Relaxed crystal structures

CaNdGa3O7 (P21), relaxed in HSE06:
{"group": "P2_1", "cell": {"a": 5.25, "b": 7.897, "c": 7.927, "beta": 89.45}, "sites": [["Ca", "2a", 0.0292, 0, 0.423], ["Nd", "2a", 0.0003, 0.3145, 0.0944], ["Ga", "2a", 0.4705, 0.7993, 0.603], ["Ga", "2a", 0.4621, 0.5128, 0.8901], ["Ga", "2a", 0.5072, 0.1567, 0.7614], ["O", "2a", 0.1954, 0.0189, 0.1045], ["O", "2a", 0.1875, 0.2998, 0.38], ["O", "2a", 0.2977, -0.0109, 0.6828], ["O", "2a", 0.2673, 0.5828, 0.0782], ["O", "2a", 0.3035, 0.3065, 0.8747], ["O", "2a", 0.3143, 0.7711, 0.3999], ["O", "2a", 0.2988, 0.6388, 0.73]]}

CaGaB3O7 (Cmme), relaxed in HSE06:
{"group": "Cmme", "cell": {"a": 7.962, "b": 11.784, "c": 4.468}, "sites": [["Ca", "4e", 0.25, 0.25, 0], ["Ga", "4c", 0, 0, 0], ["B", "4b", 0.25, 0, 0.5], ["B", "8m", 0, 0.1375, 0.4599], ["O", "4g", 0, 0.25, 0.3309], ["O", "8m", 0, 0.1353, 0.7732], ["O", "16o", 0.1474, 0.0747, 0.3098]]}

CaInB3O7 (Cmme), relaxed in HSE06:
{"group": "Cmme", "cell": {"a": 7.986, "b": 12.014, "c": 4.721}, "sites": [["Ca", "4e", 0.25, 0.25, 0], ["In", "4c", 0, 0, 0], ["B", "4b", 0.25, 0, 0.5], ["B", "8m", 0, 0.1409, 0.4611], ["O", "4g", 0, 0.25, 0.3242], ["O", "8m", 0, 0.1431, 0.7567], ["O", "16o", 0.1494, 0.0768, 0.3239]]}

CaGaAl3O7 (C2), relaxed in HSE06:
{"group": "C2", "cell": {"a": 12.958, "b": 8.959, "c": 5.488, "beta": 106.28}, "sites": [["Ca", "2a", 0, 0.809, 0], ["Ca", "2b", 0, 0.195, 0.5], ["Al", "4c", 0.1622, 0.0838, 0.0562], ["Al", "4c", 0.1626, 0.9148, 0.5524], ["Ga", "4c", 0.1216, 0.4401, 0.9938], ["Al", "4c", 0.1198, 0.5634, 0.4936], ["O", "2a", 0, 0.5428, 0], ["O", "2b", 0, 0.4727, 0.5], ["O", "4c", 0.1125, 0.0515, 0.3173], ["O", "4c", 0.1186, 0.9454, 0.8225], ["O", "4c", 0.1166, 0.2488, 0.8947], ["O", "4c", 0.1176, 0.7475, 0.3992], ["O", "4c", 0.1946, 0.445, 0.3429], ["O", "4c", 0.1954, 0.561, 0.8238]]}

CaAl3BO7 (C2), relaxed in HSE06:
{"group": "C2", "cell": {"a": 12.638, "b": 8.641, "c": 5.265, "beta": 107.89}, "sites": [["Ca", "2a", 0, 0.809, 0], ["Ca", "2b", 0, 0.1649, 0.5], ["B", "4c", 0.1645, 0.0615, 0.0312], ["Al", "4c", 0.1641, 0.9002, 0.5321], ["Al", "4c", 0.1255, 0.4068, 1.0055], ["Al", "4c", 0.122, 0.5379, 0.5112], ["O", "2a", 0, 0.4944, 0], ["O", "2b", 0, 0.4366, 0.5], ["O", "4c", 0.1197, 0.0274, 0.2551], ["O", "4c", 0.1179, 0.9524, 0.8037], ["O", "4c", 0.1357, 0.2146, 0.9204], ["O", "4c", 0.1093, 0.7254, 0.4043], ["O", "4c", 0.1924, 0.4146, 0.3535], ["O", "4c", 0.2056, 0.5313, 0.859]]}

CaAl3BO7 (P-1), relaxed in HSE06:
{"group": "P-1", "cell": {"a": 7.531, "b": 7.91, "c": 5.253, "alpha": 106.16, "beta": 107.06, "gamma": 68.88}, "sites": [["Ca", "2i", 0.1841, 0.8421, 0.2372], ["B", "2i", 0.08, 0.2417, 0.2812], ["Al", "2i", 0.7488, 0.9071, 0.2083], ["Al", "2i", 0.7103, 0.5515, 0.2542], ["Al", "2i", 0.441, 0.3357, 0.2965], ["O", "2i", 0.4858, 0.5435, 0.2865], ["O", "2i", 0.0742, 0.1588, 0.4988], ["O", "2i", 0.8515, 0.9077, 0.9475], ["O", "2i", 0.887, 0.3522, 0.1639], ["O", "2i", 0.6195, 0.1274, 0.3408], ["O", "2i", 0.7776, 0.6474, 0.604], ["O", "2i", 0.3553, 0.2743, 0.93]]}

CaAl3BO7 (P21/c), relaxed in HSE06:
{"group": "P2_1/n", "cell": {"a": 12.689, "b": 8.685, "c": 5.254, "beta": 109.83}, "sites": [["Ca", "4e", 0.002, 0.8287, 0.2372], ["B", "4e", 0.1639, 0.0851, 0.2844], ["Al", "4e", 0.832, 0.076, 0.2087], ["Al", "4e", 0.1155, 0.4354, 0.2138], ["Al", "4e", 0.8745, 0.4359, 0.2485], ["O", "4e", 0.9896, 0.5361, 0.2149], ["O", "4e", 0.1193, 0.048, 0.5056], ["O", "4e", 0.8817, 0.0252, 0.9457], ["O", "4e", 0.131, 0.2379, 0.1706], ["O", "4e", 0.8876, 0.2489, 0.348], ["O", "4e", 0.7917, 0.4421, 0.8971], ["O", "4e", 0.1869, 0.446, 0.5743]]}

CaScAl3O7 (P-1), relaxed in HSE06:
{"group": "P-1", "cell": {"a": 8.102, "b": 8.228, "c": 5.496, "alpha": 105.79, "beta": 105.33, "gamma": 68.84}, "sites": [["Ca", "2i", 0.1755, 0.8435, 0.2514], ["Al", "2i", 0.0602, 0.2535, 0.2966], ["Al", "2i", 0.7637, 0.9051, 0.2013], ["Al", "2i", 0.6984, 0.5607, 0.2381], ["Sc", "2i", 0.4486, 0.3303, 0.305], ["O", "2i", 0.4925, 0.5543, 0.2847], ["O", "2i", 0.0535, 0.1616, 0.5465], ["O", "2i", 0.8512, 0.9217, 0.9508], ["O", "2i", 0.8501, 0.3605, 0.1296], ["O", "2i", 0.6378, 0.1109, 0.3509], ["O", "2i", 0.7826, 0.629, 0.57], ["O", "2i", 0.3395, 0.2664, 0.9209]]}

CaScAl3O7 (P-1), relaxed in HSEsol:
{"group": "P-1", "cell": {"a": 8.004, "b": 8.194, "c": 5.466, "alpha": 105.95, "beta": 105.38, "gamma": 68.95}, "sites": [["Ca", "2i", 0.177, 0.844, 0.2516], ["Al", "2i", 0.0589, 0.253, 0.2983], ["Al", "2i", 0.7636, 0.9054, 0.2002], ["Al", "2i", 0.6965, 0.5601, 0.2341], ["Sc", "2i", 0.4481, 0.3304, 0.3067], ["O", "2i", 0.4886, 0.5558, 0.2833], ["O", "2i", 0.0518, 0.1611, 0.5478], ["O", "2i", 0.8508, 0.9224, 0.9491], ["O", "2i", 0.8481, 0.3586, 0.1284], ["O", "2i", 0.6364, 0.1102, 0.3516], ["O", "2i", 0.7834, 0.6281, 0.5669], ["O", "2i", 0.3398, 0.2669, 0.9228]]}

CaLuAl3O7 (P-1), relaxed in HSE06:
{"group": "P-1", "cell": {"a": 8.431, "b": 8.305, "c": 5.505, "alpha": 105.38, "beta": 104.78, "gamma": 69.6}, "sites": [["Ca", "2i", 0.1588, 0.8558, 0.251], ["Al", "2i", 0.0567, 0.2573, 0.2867], ["Al", "2i", 0.7747, 0.9011, 0.2158], ["Al", "2i", 0.7146, 0.5567, 0.2493], ["Lu", "2i", 0.4517, 0.3234, 0.2987], ["O", "2i", 0.5178, 0.5456, 0.2873], ["O", "2i", 0.0501, 0.1598, 0.5317], ["O", "2i", 0.8609, 0.9158, 0.9632], ["O", "2i", 0.8545, 0.361, 0.1227], ["O", "2i", 0.6535, 0.1027, 0.3625], ["O", "2i", 0.7936, 0.6258, 0.5782], ["O", "2i", 0.3247, 0.2674, 0.9031]]}

CaScAl3O7 (P21/c), relaxed in HSE06:
{"group": "P2_1/n", "cell": {"a": 13.512, "b": 9.204, "c": 5.482, "beta": 108.22}, "sites": [["Ca", "4e", 0.0008, 0.8295, 0.2342], ["Al", "4e", 0.1648, 0.0932, 0.302], ["Al", "4e", 0.8428, 0.0737, 0.2069], ["Al", "4e", 0.1355, 0.4365, 0.2448], ["Sc", "4e", 0.8926, 0.4377, 0.3032], ["O", "4e", 0.0253, 0.5289, 0.2816], ["O", "4e", 0.1135, 0.061, 0.5547], ["O", "4e", 0.8907, 0.0329, 0.9501], ["O", "4e", 0.122, 0.2579, 0.1407], ["O", "4e", 0.8919, 0.2333, 0.3648], ["O", "4e", 0.2069, 0.4365, 0.5758], ["O", "4e", 0.8015, 0.4481, 0.9195]]}

CaAlB3O7 (Cmme), relaxed in HSE06:
{"group": "Cmme", "cell": {"a": 7.95, "b": 11.697, "c": 4.368}, "sites": [["Ca", "4e", 0.25, 0.25, 0], ["Al", "4c", 0, 0, 0], ["B", "4b", 0.25, 0, 0.5], ["B", "8m", 0, 0.1363, 0.4577], ["O", "4g", 0, 0.25, 0.3304], ["O", "8m", 0, 0.131, 0.776], ["O", "16o", 0.1462, 0.073, 0.3012]]}

CaScAl3O7 (P21), relaxed in HSE06:
{"group": "P2_1", "cell": {"a": 4.994, "b": 7.792, "c": 7.501, "beta": 91.81}, "sites": [["Ca", "2a", 0.039, 0, 0.1198], ["Sc", "2a", -0.0036, 0.38, 0.3803], ["Al", "2a", 0.4363, 0.5214, 0.5914], ["Al", "2a", 0.4685, 0.8182, 0.8774], ["Al", "2a", 0.4702, 0.1781, 0.7368], ["O", "2a", 0.1882, 0.3023, 0.1427], ["O", "2a", 0.2231, -0.0059, 0.4226], ["O", "2a", 0.2807, 0.578, 0.3867], ["O", "2a", 0.2802, 1.0053, 0.8161], ["O", "2a", 0.266, 0.3253, 0.6176], ["O", "2a", 0.2982, 0.6709, 0.737], ["O", "2a", 0.3703, 0.7941, 0.0947]]}

CaScAl3O7 (Cc), relaxed in HSE06:
{"group": "Cc", "cell": {"a": 13.377, "b": 9.227, "c": 5.528, "beta": 109.55}, "sites": [["Ca", "4a", 0, 0.8329, 0.25], ["Al", "4a", 0.159, 0.0887, 0.2922], ["Al", "4a", 0.8332, 0.0759, 0.194], ["Al", "4a", 0.1218, 0.4395, 0.2175], ["Sc", "4a", 0.8884, 0.4337, 0.2957], ["O", "4a", 1.0015, 0.533, 0.1711], ["O", "4a", 0.1066, 0.0356, 0.5333], ["O", "4a", 0.8827, 0.0556, 0.9388], ["O", "4a", 0.1098, 0.2559, 0.149], ["O", "4a", 0.8736, 0.2326, 0.3703], ["O", "4a", 0.1937, 0.4613, 0.5528], ["O", "4a", 0.7972, 0.4327, 0.9162]]}

CaScAl3O7 (P21/c), relaxed in HSE06:
{"group": "P2_1/c", "cell": {"a": 12.307, "b": 8.755, "c": 5.591, "beta": 96.4}, "sites": [["Ca", "4e", 0.1958, 0.0712, 0.4267], ["Sc", "4e", 0.1862, 0.6663, 0.3999], ["Al", "4e", 0.0347, 0.1569, 0.8051], ["Al", "4e", 0.3723, 0.1676, 0.0586], ["Al", "4e", 0.4036, 0.7044, 0.6694], ["O", "4e", 0.0841, 0.2154, 0.097], ["O", "4e", 0.1005, 0.5083, 0.2317], ["O", "4e", 0.1108, 0.6509, 0.7218], ["O", "4e", 0.2897, 0.6769, 0.1206], ["O", "4e", 0.3156, 0.2206, 0.7715], ["O", "4e", 0.3445, 0.5224, 0.632], ["O", "4e", 0.4868, 0.7296, 0.4295]]}
